Relaxed point defects in ZnC2O4 (P21/c)

Each is one defect in a periodic cell, named by the atoms that it adds and removes. Nearby atoms may have rearranged, and its site needn't be the most stable one. Unless it was free, the lattice is the bulk crystal's, which may come from another functional.

One Zn vacancy (C24O48Zn11, charge +2), loosely relaxed in r2SCAN:
83
Lattice="0 10.2353 0 -7.5971 5.1176 -5.3662 -0.7972 0 10.65" pbc="T T T"
Zn -7.596 10.237 -5.363
O -7.525 6.699 -3.451
O -7.526 11.673 -3.545
O -5.296 6.652 -3.355
O -5.286 11.753 -3.416
C -6.432 7.146 -3.057
C -6.449 12.17 -3.134
Zn -3.803 2.566 -2.683
Zn -3.792 7.665 -2.67
C -6.525 13.428 -2.242
C -6.472 8.393 -2.131
O -7.661 13.893 -1.999
O -7.618 8.863 -1.905
O -5.416 3.67 -1.842
O -5.384 8.852 -1.652
O -3.727 6.157 -0.928
O -3.691 11.464 -0.861
O -1.497 6.178 -0.719
O -6.828 6.259 -0.657
O -6.865 11.395 -0.694
C -2.538 11.41 -0.579
C -2.634 5.705 -0.472
O -1.405 1.126 -0.393
Zn -5.339 5.101 -0.062
Zn -5.375 10.293 0.038
C -8.027 14.716 0.39
C -2.708 4.489 0.474
O -3.688 9.033 0.468
C -2.525 8.911 0.587
O -3.854 4.007 0.692
O -1.396 8.784 0.803
O -6.932 14.254 0.834
O -1.621 4.05 0.945
O -6.91 9.217 0.878
O -5.259 6.608 1.747
O -5.221 11.718 1.661
O -3.002 11.695 1.94
O -3.022 6.564 1.99
C -4.166 7.044 2.2
C -4.138 12.171 2.164
Zn -6.89 7.849 2.352
Zn -6.896 12.807 2.536
Zn -1.494 2.542 2.736
Zn -1.507 7.5 2.943
C -4.253 3.168 3.109
C -4.229 8.303 3.092
O -5.388 3.647 3.335
O -5.374 8.783 3.303
O -3.136 8.741 3.543
O -3.17 3.621 3.612
O -6.772 11.298 4.339
O -1.492 6.127 4.41
O -1.462 1.105 4.451
O -7.001 6.589 4.506
O -4.541 11.345 4.589
C -5.873 6.448 4.714
O -4.71 6.31 4.819
C -5.685 10.862 4.812
C -0.368 0.642 4.897
C -0.372 5.732 4.885
Zn -3.025 5.036 5.229
Zn -3.055 10.266 5.353
O -6.991 14.212 5.659
C -5.858 3.927 5.846
C -0.432 4.496 5.769
C -5.761 9.649 5.763
O -1.568 9.099 5.944
O -1.536 3.95 5.98
O -6.9 9.178 6.015
O -4.705 3.878 6.132
O -4.668 9.199 6.219
O -3.012 6.492 6.942
O -2.987 11.69 7.126
O -0.776 6.485 7.189
O -0.743 1.462 7.293
C -1.923 6.954 7.416
C -1.879 1.93 7.531
C -1.957 8.202 8.343
C -1.946 3.189 8.422
O -3.092 8.698 8.643
O -3.11 3.606 8.7
O -0.863 8.649 8.733
O -0.869 3.686 8.836

One Zn vacancy (C24O48Zn11, charge -2), loosely relaxed in r2SCAN:
83
Lattice="0 10.2353 0 -7.5971 5.1176 -5.3662 -0.7972 0 10.65" pbc="T T T"
Zn -7.597 10.237 -5.359
O -7.528 11.794 -3.695
O -7.537 6.647 -3.509
O -5.31 11.699 -3.396
O -5.299 6.608 -3.333
C -6.438 12.225 -3.208
C -6.447 7.094 -3.103
Zn -3.8 7.674 -2.682
Zn -3.797 12.785 -2.671
C -6.514 13.433 -2.257
C -6.494 8.349 -2.217
O -7.632 8.836 -1.996
O -7.648 13.912 -2.014
O -5.4 8.801 -1.764
O -5.428 3.609 -1.739
O -3.74 11.316 -1.012
O -3.726 6.148 -0.948
O -1.505 1.159 -0.75
O -6.823 6.233 -0.692
O -1.498 6.193 -0.717
O -6.861 11.369 -0.747
C -7.96 5.743 -0.487
C -2.634 5.714 -0.48
C -2.603 10.899 -0.528
Zn -5.339 5.084 -0.061
Zn -5.323 10.296 -0.098
C -8.004 9.617 0.422
C -2.701 9.671 0.417
C -2.701 4.501 0.464
O -3.865 9.198 0.639
O -3.839 4.019 0.693
O -1.612 4.075 0.944
O -6.904 9.202 0.865
O -1.649 9.219 0.913
O -6.942 14.278 0.869
O -5.237 6.583 1.734
O -5.271 11.767 1.704
O -3.004 6.619 1.919
O -3.041 11.692 1.952
C -4.154 7.061 2.176
C -4.172 12.185 2.176
Zn -1.54 7.891 2.389
Zn -1.508 2.534 2.642
Zn -6.887 12.817 2.645
Zn -6.854 7.461 2.897
C -4.222 3.167 3.109
C -4.242 8.289 3.109
O -5.354 3.66 3.333
O -5.391 8.732 3.366
O -3.124 3.586 3.58
O -3.158 8.767 3.551
O -6.782 11.278 4.343
O -1.453 1.072 4.416
O -6.746 6.128 4.373
O -1.494 6.151 4.419
O -4.532 6.153 4.649
O -4.554 11.331 4.591
C -5.692 10.85 4.821
C -5.695 5.677 4.87
C -0.394 5.736 4.863
Zn -3.057 10.258 5.341
Zn -3.076 5.054 5.39
C -5.795 4.448 5.815
C -5.76 9.636 5.764
C -0.434 9.607 5.772
O -1.536 3.983 6.031
O -1.571 9.116 5.976
O -6.897 9.157 6.002
O -6.894 14.189 6.038
O -4.669 9.201 6.232
O -4.658 4.032 6.299
O -2.995 6.551 7.049
O -2.968 11.738 7.025
O -0.746 1.441 7.298
O -0.763 6.516 7.282
C -1.882 1.917 7.541
C -1.901 7.002 7.502
C -1.95 8.257 8.387
C -1.953 3.125 8.494
O -3.098 8.744 8.616
O -3.083 3.649 8.683
O -0.861 8.705 8.794
O -0.865 3.557 8.98

One Zn vacancy (C24O48Zn11, charge -1, atomic moments summing to 0.9 μB), loosely relaxed in r2SCAN:
83
Lattice="0 10.2353 0 -7.5971 5.1176 -5.3662 -0.7972 0 10.65" pbc="T T T"
O -7.525 11.783 -3.676
O -7.534 6.655 -3.528
O -5.296 6.613 -3.355
O -5.304 11.715 -3.4
C -6.44 12.214 -3.191
C -6.444 7.097 -3.115
Zn -3.8 7.674 -2.681
Zn -3.798 12.788 -2.674
C -6.494 8.34 -2.21
C -6.511 13.427 -2.239
O -7.633 8.822 -1.982
O -7.645 13.903 -1.997
O -5.401 8.789 -1.75
O -5.419 3.611 -1.745
O -3.724 6.151 -0.952
O -3.743 11.287 -0.981
O -6.853 11.358 -0.751
O -1.517 1.133 -0.698
O -6.825 6.23 -0.703
O -1.496 6.189 -0.724
C -2.634 5.715 -0.482
C -2.618 10.872 -0.493
Zn -5.343 10.276 -0.076
Zn -5.337 5.111 -0.044
Zn 0 5.118 0.004
C -8.009 9.62 0.424
C -2.703 4.503 0.467
C -2.701 9.629 0.454
O -3.843 4.026 0.697
O -3.874 9.18 0.651
O -1.614 4.074 0.945
O -6.91 9.202 0.873
O -1.652 9.185 0.943
O -6.94 14.284 0.876
O -5.242 6.589 1.729
O -5.266 11.766 1.696
O -3.008 6.616 1.917
O -3.036 11.696 1.941
C -4.156 7.061 2.173
C -4.169 12.186 2.172
Zn -1.539 7.847 2.446
Zn -6.889 12.819 2.631
Zn -1.507 2.533 2.654
Zn -6.856 7.502 2.838
C -4.226 3.165 3.112
C -4.24 8.29 3.112
O -5.358 3.655 3.344
O -5.388 8.735 3.367
O -3.129 3.585 3.588
O -3.154 8.762 3.555
O -6.743 6.163 4.343
O -6.781 11.278 4.341
O -1.455 1.067 4.409
O -1.486 6.149 4.413
O -4.522 6.168 4.635
O -4.551 11.325 4.586
C -5.694 5.719 4.832
C -5.691 10.847 4.818
C -0.364 0.623 4.874
C -0.388 5.731 4.861
Zn -3.059 10.239 5.328
Zn -3.053 5.073 5.365
C -5.775 4.477 5.781
C -5.763 9.635 5.766
C -0.434 9.61 5.777
O -1.542 3.993 6.036
O -1.571 9.12 5.988
O -6.9 9.161 6.009
O -6.876 14.216 5.986
O -4.672 9.198 6.237
O -4.652 4.063 6.268
O -2.995 6.562 7.035
O -2.977 11.738 7.032
O -0.751 1.447 7.282
O -0.763 6.53 7.267
C -1.885 1.923 7.525
C -1.903 7.012 7.495
C -1.952 8.255 8.4
C -1.954 3.136 8.477
O -3.101 8.738 8.64
O -3.091 3.635 8.688
O -0.863 8.697 8.812
O -0.869 3.567 8.962

One C vacancy (C23O48Zn12, charge -2), loosely relaxed in r2SCAN:
83
Lattice="0 10.2353 0 -7.5971 5.1176 -5.3662 -0.7972 0 10.65" pbc="T T T"
O -7.452 6.419 -3.686
O -7.553 11.735 -3.581
O -5.224 6.491 -3.46
O -5.339 11.626 -3.276
C -6.385 6.89 -3.194
C -6.46 12.158 -3.104
Zn -3.792 12.706 -2.66
C -6.513 8.057 -2.194
C -6.511 13.42 -2.232
O -7.644 13.909 -2.023
O -7.688 8.435 -1.919
O -5.415 3.639 -1.785
O -5.45 8.55 -1.745
O -3.756 6.271 -1.059
O -3.694 11.214 -1.039
O -1.46 1.057 -0.77
O -1.522 6.295 -0.819
O -6.731 11.301 -0.69
C -2.666 5.846 -0.564
C -7.875 10.813 -0.494
C -2.606 10.846 -0.495
O -7.312 5.709 -0.32
Zn -5.405 5.235 -0.084
Zn -0.065 5.126 0.004
Zn -5.219 10.551 0.369
C -7.778 14.939 0.358
C -2.757 4.704 0.461
C -7.973 9.632 0.484
C -2.667 9.663 0.484
O -3.905 4.304 0.753
O -3.805 9.209 0.764
O -1.659 4.283 0.931
O -1.572 9.186 0.916
O -6.875 14.191 0.934
O -6.89 9.234 1.005
O -3.062 1.979 1.31
O -5.268 6.744 1.65
O -3.036 6.683 1.897
O -5.076 11.459 2.101
C -4.181 7.127 2.166
C -3.823 11.993 2.422
Zn -1.517 2.312 2.467
Zn -6.66 12.779 2.492
Zn -6.875 7.773 2.609
Zn -1.546 7.705 2.7
C -4.058 3.097 3.194
C -4.251 8.228 3.232
O -5.218 3.582 3.337
O -2.922 11.226 3.273
O -5.378 8.726 3.484
O -3.012 3.665 3.644
O -3.159 8.562 3.767
O -6.74 6.092 4.334
O -1.352 6.106 4.35
O -6.901 11.266 4.496
O -4.518 6.146 4.579
C -5.652 5.651 4.802
Zn -3.009 10.416 5.049
C -5.819 10.878 5.043
O -4.738 11.486 5.011
Zn -3.013 5.018 5.198
Zn -8.356 15.245 5.155
C -5.718 4.431 5.742
O -1.428 9.545 5.815
C -5.847 9.575 5.857
O -6.855 14.17 5.952
O -1.516 4.049 6.088
O -6.982 9.064 6.06
O -4.632 4.026 6.247
O -4.74 9.14 6.288
O -2.894 6.705 6.931
O -2.958 1.56 7.052
O -0.667 6.642 7.222
O -0.747 1.511 7.405
C -1.81 7.136 7.417
C -1.891 1.989 7.577
Zn -4.573 7.74 7.867
C -1.898 8.341 8.369
C -2 3.209 8.507
O -3.042 8.806 8.604
O -3.15 3.659 8.735
O -0.811 8.748 8.873
O -0.918 3.677 8.974

One C vacancy (C23O48Zn12, charge -4, atomic moments summing to 1.4 μB), loosely relaxed in r2SCAN:
83
Lattice="0 10.2353 0 -7.5971 5.1176 -5.3662 -0.7972 0 10.65" pbc="T T T"
O -7.453 6.433 -3.557
O -7.55 11.737 -3.6
O -5.22 6.57 -3.514
O -5.336 11.636 -3.25
C -6.363 6.926 -3.104
C -6.458 12.168 -3.114
Zn -3.821 12.63 -2.438
C -6.528 13.462 -2.3
O -7.656 13.971 -2.135
O -5.433 3.694 -1.857
C -6.449 7.851 -1.868
O -7.651 8.554 -1.878
O -5.349 8.727 -1.854
O -3.631 6.285 -1.164
O -3.762 11.318 -0.891
O -6.425 6.965 -0.823
O -6.781 11.25 -0.757
O -1.49 1.155 -0.67
O -1.436 6.242 -0.739
C -2.613 5.811 -0.598
C -7.929 10.777 -0.543
C -2.634 10.845 -0.391
Zn -5.463 5.397 -0.34
Zn -5.292 9.959 -0.332
Zn -0.014 0.074 0.051
Zn -0.076 5.076 0.189
C -2.818 4.613 0.345
O -7.149 4.617 0.372
C -8.011 9.572 0.407
C -2.694 9.678 0.417
O -4.003 4.212 0.517
O -3.827 9.117 0.684
O -1.782 4.119 0.859
O -6.932 9.168 0.928
O -1.562 9.174 0.879
O -5.258 6.604 1.707
O -3.021 6.599 1.913
O -5.136 11.711 1.881
C -4.171 7.068 2.142
O -2.927 11.629 2.316
Zn -1.569 7.862 2.435
C -4.076 12.148 2.402
Zn -6.892 7.687 2.516
Zn -6.777 12.553 2.938
C -4.252 8.305 3.035
C -4.194 3.199 3.225
Zn -1.329 2.049 3.267
O -5.358 3.688 3.332
O -5.39 8.778 3.251
O -3.165 8.75 3.515
O -3.141 3.654 3.739
O -6.775 6.199 4.327
O -1.416 6.126 4.374
O -6.894 11.292 4.481
O -4.547 6.249 4.575
O -1.325 10.846 4.715
O -4.624 11.324 4.721
C -5.688 5.766 4.806
C -5.777 10.771 4.962
Zn -3.034 5.152 5.312
Zn -3.219 10.125 5.365
C -0.772 9.912 5.474
C -5.746 4.535 5.727
C -5.866 9.584 5.741
O -6.884 14.257 5.921
O -1.561 4.009 6.047
O -7.011 9.045 5.996
O -1.655 9.111 5.986
O -4.661 4.108 6.203
O -4.736 9.068 6.19
O -2.869 6.646 6.941
O -3.046 11.699 7.138
O -0.64 6.592 7.227
O -0.812 1.422 7.36
C -1.784 7.088 7.418
C -1.945 1.907 7.584
Zn -4.616 7.854 7.86
C -1.86 8.315 8.335
C -2.004 3.17 8.451
O -2.991 8.821 8.52
O -3.147 3.67 8.653
O -0.913 3.627 8.883
O -0.775 8.716 8.857

One C vacancy (C23O48Zn12, charge -1, atomic moments summing to 0.9 μB), loosely relaxed in r2SCAN:
83
Lattice="0 10.2353 0 -7.5971 5.1176 -5.3662 -0.7972 0 10.65" pbc="T T T"
O -7.514 6.59 -3.673
O -7.514 11.715 -3.597
O -5.287 6.5 -3.392
O -5.298 11.644 -3.293
C -6.427 6.98 -3.161
C -6.429 12.153 -3.111
Zn -3.779 12.753 -2.656
C -6.481 8.159 -2.165
C -6.502 13.405 -2.223
O -7.643 13.872 -2.01
O -7.63 8.626 -1.905
O -5.41 3.634 -1.77
O -5.398 8.579 -1.692
O -3.751 6.239 -1.037
O -3.698 11.235 -0.997
O -1.466 1.045 -0.755
O -1.518 6.295 -0.797
O -6.763 11.279 -0.724
C -2.653 5.827 -0.548
C -7.899 10.791 -0.504
C -2.607 10.813 -0.511
O -7.313 5.768 -0.377
Zn -5.388 5.216 -0.129
Zn -5.255 10.437 0.275
C -7.763 15.018 0.314
C -2.735 4.664 0.442
C -7.99 9.622 0.492
C -2.66 9.612 0.459
O -3.854 4.193 0.71
O -3.802 9.169 0.744
O -1.612 4.277 0.921
O -1.569 9.15 0.902
O -6.843 14.286 0.899
O -6.903 9.217 0.999
O -2.928 1.861 1.49
O -5.243 6.7 1.647
O -3.014 6.622 1.902
O -5.178 11.648 1.85
C -4.157 7.079 2.167
Zn -1.469 2.802 2.331
C -3.974 11.972 2.405
Zn -6.718 12.911 2.375
Zn -6.848 7.743 2.602
Zn -1.513 7.619 2.727
O -3.325 10.969 3.112
C -4.112 3.044 3.231
C -4.224 8.188 3.23
O -5.242 3.565 3.391
O -5.343 8.712 3.461
O -3.025 3.546 3.681
O -3.136 8.5 3.793
O -1.386 6.071 4.341
O -6.743 6.107 4.357
O -6.81 11.299 4.5
O -4.517 6.126 4.587
C -5.662 5.658 4.828
C -5.75 10.877 5.042
O -4.638 11.453 5.003
Zn -3.078 10.235 5.174
Zn -8.366 15.267 5.188
Zn -3.026 5.013 5.252
C -5.74 4.451 5.781
O -1.398 9.566 5.786
C -5.819 9.578 5.856
O -6.88 14.202 5.996
O -1.531 4.04 6.111
O -6.96 9.093 6.063
O -4.653 4.036 6.281
O -4.717 9.115 6.281
O -2.915 6.681 6.954
O -2.956 1.556 7.098
O -0.684 6.664 7.191
O -0.741 1.506 7.419
C -1.828 7.136 7.416
C -1.881 1.988 7.602
Zn -4.573 7.682 7.9
C -1.913 8.344 8.367
C -1.969 3.216 8.528
O -3.059 8.797 8.614
O -3.119 3.668 8.763
O -0.824 8.765 8.853
O -0.886 3.685 8.993
Zn -0.801 5.188 10.612

One C vacancy (C23O48Zn12, charge +1, atomic moments summing to 0.9 μB), loosely relaxed in r2SCAN:
83
Lattice="0 10.2353 0 -7.5971 5.1176 -5.3662 -0.7972 0 10.65" pbc="T T T"
O -7.514 6.603 -3.631
O -7.499 11.778 -3.642
O -5.281 6.546 -3.377
O -5.274 11.739 -3.399
C -6.414 12.218 -3.164
C -6.423 7.019 -3.145
C -6.496 8.208 -2.162
C -6.494 13.442 -2.217
O -7.634 13.904 -1.974
O -7.642 8.659 -1.905
O -5.403 3.671 -1.753
O -5.407 8.631 -1.681
O -3.71 6.139 -0.975
O -3.716 11.283 -0.955
O -1.48 6.204 -0.751
O -6.795 11.298 -0.774
O -1.483 1.087 -0.725
O -7.95 5.859 -0.58
C -2.604 5.717 -0.501
C -7.938 10.834 -0.532
C -2.625 10.846 -0.487
Zn -5.207 5.117 -0.079
Zn -5.317 10.241 0.006
C -7.979 14.919 0.334
C -8.025 9.636 0.442
C -2.664 4.507 0.452
C -2.682 9.63 0.466
O -3.781 3.998 0.696
O -6.839 4.401 0.717
O -3.822 9.159 0.711
O -1.56 4.101 0.933
O -6.94 9.201 0.931
O -1.591 9.191 0.934
O -5.236 6.675 1.596
O -5.241 11.712 1.731
O -3.012 6.604 1.887
O -3.004 11.704 1.948
C -4.15 7.087 2.113
C -4.15 12.167 2.184
Zn -1.531 2.687 2.459
Zn -6.856 7.67 2.631
Zn -1.517 7.674 2.654
Zn -6.84 12.643 2.845
C -4.229 3.161 3.11
C -4.23 8.268 3.115
O -5.377 3.622 3.347
O -5.369 8.738 3.369
O -3.14 3.619 3.562
O -3.142 8.69 3.614
O -1.427 6.148 4.343
O -6.774 6.162 4.337
O -1.547 1.107 4.356
O -6.789 11.233 4.379
O -4.542 6.192 4.55
O -4.566 11.286 4.62
C -5.682 5.724 4.803
C -5.695 10.803 4.864
Zn -3.046 5.119 5.27
Zn -8.384 10.234 5.277
Zn -8.384 15.345 5.257
Zn -3.142 10.174 5.414
C -5.75 4.515 5.761
C -5.783 9.599 5.822
O -1.473 9.285 5.925
O -1.572 4.052 6.047
O -6.889 14.271 5.997
O -6.919 9.137 6.067
O -4.657 4.085 6.237
O -4.691 9.158 6.299
O -2.946 6.677 6.982
O -2.977 11.752 7.021
O -0.712 6.654 7.216
O -0.753 1.466 7.289
C -1.889 1.95 7.514
C -1.861 7.106 7.467
Zn -4.584 2.598 7.932
Zn -4.575 7.667 7.954
C -1.94 8.296 8.445
C -1.96 3.165 8.466
O -3.1 3.642 8.704
O -3.08 8.771 8.674
O -0.872 3.599 8.947
O -0.85 8.715 8.935

One O vacancy (C24O47Zn12, charge +2), loosely relaxed in r2SCAN:
83
Lattice="0 10.2353 0 -7.5971 5.1176 -5.3662 -0.7972 0 10.65" pbc="T T T"
Zn -7.587 10.304 -5.311
O -7.595 6.791 -3.566
O -7.506 11.84 -3.646
O -5.348 6.637 -3.495
O -5.282 11.794 -3.397
C -6.419 12.273 -3.157
C -6.474 6.933 -3.025
Zn -3.788 2.597 -2.658
C -6.493 13.496 -2.204
O -7.63 13.997 -1.991
O -5.408 3.697 -1.716
C -6.365 7.475 -1.612
O -5.741 8.448 -1.328
O -3.732 6.091 -0.962
O -3.742 11.277 -0.952
O -1.501 1.024 -0.78
O -1.492 6.183 -0.768
O -6.783 11.234 -0.839
O -6.796 6.57 -0.62
C -7.936 10.799 -0.58
C -2.619 5.701 -0.494
C -2.65 10.807 -0.523
Zn -5.219 5.1 0.088
Zn -5.331 10.362 0.202
C -2.713 9.592 0.427
C -7.985 14.942 0.36
C -2.65 4.514 0.499
O -3.748 3.972 0.746
O -3.856 9.144 0.695
O -6.884 14.537 0.805
O -1.617 9.145 0.879
O -1.54 4.131 1.01
O -6.968 9.245 0.987
O -5.22 6.643 1.678
O -5.321 11.729 1.756
O -2.994 6.612 1.921
O -3.093 11.63 1.922
C -4.132 7.085 2.16
C -4.205 12.14 2.194
Zn -1.655 2.624 2.374
Zn -1.512 7.741 2.618
Zn -6.856 7.672 2.672
Zn -6.864 12.671 2.843
C -4.227 3.133 3.114
C -4.222 8.29 3.128
O -5.355 3.615 3.37
O -5.362 8.757 3.383
O -3.109 3.576 3.533
O -3.131 8.73 3.609
O -1.408 1.262 4.264
O -6.799 6.118 4.261
O -1.417 6.101 4.277
O -6.795 11.265 4.398
O -4.57 6.195 4.542
O -4.57 11.288 4.612
C -0.413 0.84 4.822
C -5.709 5.707 4.76
C -5.704 10.823 4.877
Zn -3.068 5.075 5.202
Zn -3.122 10.186 5.328
C -5.785 4.523 5.745
C -0.44 4.517 5.805
O -1.508 9.3 5.935
C -5.808 9.634 5.856
O -1.582 4.021 5.99
O -6.935 14.309 6.004
O -4.698 4.105 6.234
O -6.936 9.201 6.162
O -4.698 9.168 6.287
O -2.907 6.596 6.872
O -2.981 11.785 6.988
O -0.748 1.539 7.188
O -0.691 6.606 7.191
C -1.842 7.042 7.404
C -1.896 1.985 7.468
Zn -4.494 7.598 7.605
C -1.99 8.219 8.382
C -1.95 3.158 8.48
O -3.141 8.667 8.601
O -3.091 3.623 8.743
O -0.909 8.657 8.888
O -0.864 3.579 8.971
Zn -0.826 10.072 10.416

One O vacancy (C24O47Zn12, charge -2, atomic moments summing to 1.3 μB), loosely relaxed in r2SCAN:
83
Lattice="0 10.2353 0 -7.5971 5.1176 -5.3662 -0.7972 0 10.65" pbc="T T T"
O -7.558 6.424 -3.735
O -7.52 11.713 -3.629
O -5.318 6.571 -3.435
O -5.289 11.695 -3.415
C -6.52 7.005 -3.224
C -6.431 12.152 -3.15
Zn -3.967 7.781 -2.729
Zn -3.796 12.778 -2.67
C -6.8 8.14 -2.396
C -6.507 13.359 -2.197
O -7.643 13.844 -1.969
O -5.686 8.719 -1.904
O -5.415 3.569 -1.728
O -3.765 11.256 -1.029
O -3.723 6.181 -0.941
O -1.541 1.086 -0.768
O -6.811 11.294 -0.767
O -1.488 6.248 -0.718
O -6.794 6.149 -0.634
C -2.625 5.762 -0.482
C -2.674 10.842 -0.528
C -7.936 5.683 -0.424
Zn -5.424 9.968 -0.354
Zn -5.295 5.081 -0.026
Zn -0.029 0.039 0.065
C -2.746 9.63 0.424
C -2.664 4.544 0.457
C -8.023 14.68 0.482
O -3.895 9.145 0.631
O -3.795 4.044 0.694
O -6.93 9.102 0.833
O -1.566 4.134 0.923
O -1.67 9.187 0.901
O -6.937 14.229 0.953
O -5.244 6.648 1.703
O -5.099 11.778 1.772
O -3.022 6.592 1.962
O -2.85 11.831 2.021
C -4.159 7.081 2.185
C -4.015 12.252 2.227
Zn -6.871 7.832 2.427
Zn -6.774 12.751 2.609
Zn -1.255 2.787 2.881
Zn -1.529 7.513 2.895
C -4.129 3.241 3.139
C -4.231 8.305 3.116
O -5.364 8.807 3.317
O -5.291 3.687 3.351
O -3.06 3.723 3.62
O -3.144 8.723 3.615
O -6.784 6.131 4.345
O -1.49 6.172 4.416
O -6.738 11.363 4.353
O -1.421 1.035 4.486
O -4.563 6.221 4.642
O -4.509 11.391 4.628
C -5.706 5.722 4.85
C -5.651 10.909 4.822
C -0.365 5.627 4.855
Zn -8.373 10.28 5.278
Zn -3.033 10.258 5.334
Zn -3.046 5.186 5.42
C -0.449 4.482 5.7
C -5.744 9.651 5.693
C -5.774 4.492 5.783
O -6.87 9.134 5.834
O -1.605 3.99 6.032
O -6.902 14.208 5.97
O -1.574 9.099 6.06
O -4.66 9.216 6.198
O -4.684 4.069 6.281
O -2.979 11.747 7.043
O -2.993 6.632 7.071
O -0.754 1.472 7.31
O -0.764 6.591 7.378
C -1.89 1.967 7.511
C -1.909 7.074 7.559
C -1.965 3.202 8.426
C -2.02 8.306 8.463
O -3.112 3.658 8.683
O -3.181 8.771 8.655
O -0.88 3.659 8.886
O -0.947 8.764 8.942

One O vacancy (C24O47Zn12, charge -4), loosely relaxed in r2SCAN:
83
Lattice="0 10.2353 0 -7.5971 5.1176 -5.3662 -0.7972 0 10.65" pbc="T T T"
Zn -7.542 10.345 -5.137
O -7.59 6.441 -3.714
O -7.541 11.594 -3.504
O -5.339 6.595 -3.417
O -5.271 11.622 -3.36
C -6.549 7.082 -3.211
C -6.422 12.105 -3.03
Zn -4.032 7.886 -2.816
C -6.814 8.225 -2.473
C -6.5 13.287 -2.228
O -5.672 8.829 -1.957
O -7.638 13.825 -1.958
O -5.38 3.562 -1.768
O -3.765 11.295 -1.006
O -3.704 6.154 -0.934
O -1.539 1.104 -0.765
O -6.778 6.109 -0.609
O -1.472 6.24 -0.65
O -6.848 11.376 -0.576
C -2.613 5.737 -0.457
C -2.676 10.866 -0.521
C -7.924 5.642 -0.417
Zn -5.458 9.984 -0.388
Zn -5.3 4.924 -0.252
Zn -0.025 0.09 0.13
C -2.672 4.504 0.435
C -2.749 9.641 0.401
C -8.02 14.637 0.481
O -3.898 9.154 0.6
O -3.809 4.005 0.664
O -6.93 9.032 0.777
O -1.578 4.066 0.891
O -1.671 9.19 0.863
O -6.945 14.178 0.966
O -5.228 6.636 1.741
O -5.115 11.768 1.817
O -3.003 6.566 2.002
O -2.864 11.83 2.046
C -4.141 7.071 2.205
C -4.028 12.249 2.257
Zn -6.858 7.833 2.413
Zn -6.791 12.733 2.676
Zn -1.218 2.853 2.853
Zn -1.487 7.469 2.948
C -4.133 3.261 3.13
C -4.205 8.329 3.078
O -5.329 8.859 3.234
O -5.291 3.716 3.339
O -3.06 3.758 3.586
O -3.117 8.748 3.579
O -6.773 6.187 4.342
O -6.748 11.436 4.409
O -1.407 1.01 4.505
O -1.521 6.2 4.519
O -4.496 11.438 4.646
O -4.553 6.268 4.661
C -0.378 5.626 4.926
C -5.7 5.777 4.857
C -5.651 10.951 4.878
Zn -3.036 10.259 5.312
Zn -3.041 5.186 5.449
C -5.736 9.684 5.636
C -0.455 4.43 5.652
O -6.845 9.094 5.714
C -5.777 4.526 5.751
O -6.897 14.227 5.905
O -1.617 3.909 5.964
O -1.584 9.08 6.069
O -4.634 9.216 6.143
O -4.686 4.087 6.24
O -2.971 11.714 7.038
O -3.01 6.606 7.105
O -0.748 1.439 7.318
O -0.786 6.555 7.433
C -1.884 1.945 7.498
C -1.928 7.049 7.592
Zn -4.617 12.779 7.919
C -1.955 3.202 8.366
C -2.038 8.305 8.458
O -3.109 3.66 8.614
O -3.198 8.782 8.63
O -0.873 3.666 8.812
O -0.966 8.766 8.933

One O vacancy (C24O47Zn12, charge +1, atomic moments summing to 0.6 μB), loosely relaxed in r2SCAN:
83
Lattice="0 10.2353 0 -7.5971 5.1176 -5.3662 -0.7972 0 10.65" pbc="T T T"
Zn -7.579 10.278 -5.283
O -7.59 6.651 -3.671
O -7.513 11.825 -3.653
O -5.344 6.639 -3.529
O -5.287 11.78 -3.413
C -6.423 12.256 -3.168
C -6.489 6.951 -3.113
Zn -3.799 2.588 -2.649
C -6.49 13.469 -2.21
O -7.629 13.957 -1.981
C -6.524 7.732 -1.806
O -5.403 3.671 -1.731
O -5.521 8.4 -1.47
O -3.692 6.103 -0.973
O -3.745 11.239 -0.985
O -6.797 11.188 -0.874
O -1.508 1.041 -0.783
O -6.796 6.484 -0.774
O -1.463 6.168 -0.745
C -7.951 10.777 -0.59
C -2.594 5.693 -0.485
C -2.648 10.806 -0.527
Zn -5.252 5.196 0.048
Zn -5.34 10.231 0.077
C -7.969 14.948 0.349
C -2.699 9.611 0.448
C -2.666 4.511 0.515
O -3.793 4.022 0.746
O -3.832 9.143 0.719
O -6.87 14.541 0.802
O -6.973 9.199 0.945
O -1.602 9.184 0.916
O -1.569 4.103 1.03
O -5.227 6.67 1.664
O -5.301 11.707 1.696
O -3 6.632 1.912
O -3.068 11.659 1.864
C -4.193 12.138 2.141
C -4.139 7.101 2.155
Zn -1.576 2.558 2.485
Zn -1.523 7.751 2.626
Zn -6.859 7.65 2.694
Zn -6.863 12.654 2.8
C -4.225 3.114 3.093
C -4.228 8.29 3.139
O -5.361 3.584 3.361
O -5.371 8.748 3.396
O -3.12 3.553 3.533
O -3.14 8.725 3.622
O -1.429 1.23 4.264
O -6.787 6.117 4.268
O -1.436 6.107 4.299
O -6.785 11.237 4.378
O -4.56 6.177 4.516
O -4.56 11.27 4.603
C -0.378 0.831 4.777
C -5.696 5.701 4.761
C -5.694 10.806 4.869
Zn -3.074 5.141 5.304
Zn -3.102 10.209 5.376
C -5.77 4.522 5.751
C -0.451 4.497 5.797
O -1.49 9.306 5.948
C -5.792 9.633 5.873
O -1.601 4.042 6.031
O -6.914 14.293 6.002
O -4.683 4.108 6.246
O -6.928 9.194 6.161
O -4.694 9.193 6.341
O -2.977 6.661 6.95
O -2.987 11.784 7.001
O -0.755 1.531 7.211
O -0.742 6.634 7.191
C -1.888 7.086 7.44
C -1.899 1.981 7.483
Zn -4.623 7.668 7.915
C -1.977 8.26 8.431
C -1.957 3.155 8.488
O -3.098 3.624 8.747
O -3.118 8.719 8.68
O -0.886 8.683 8.924
O -0.87 3.572 8.98
Zn -0.809 10.172 10.536
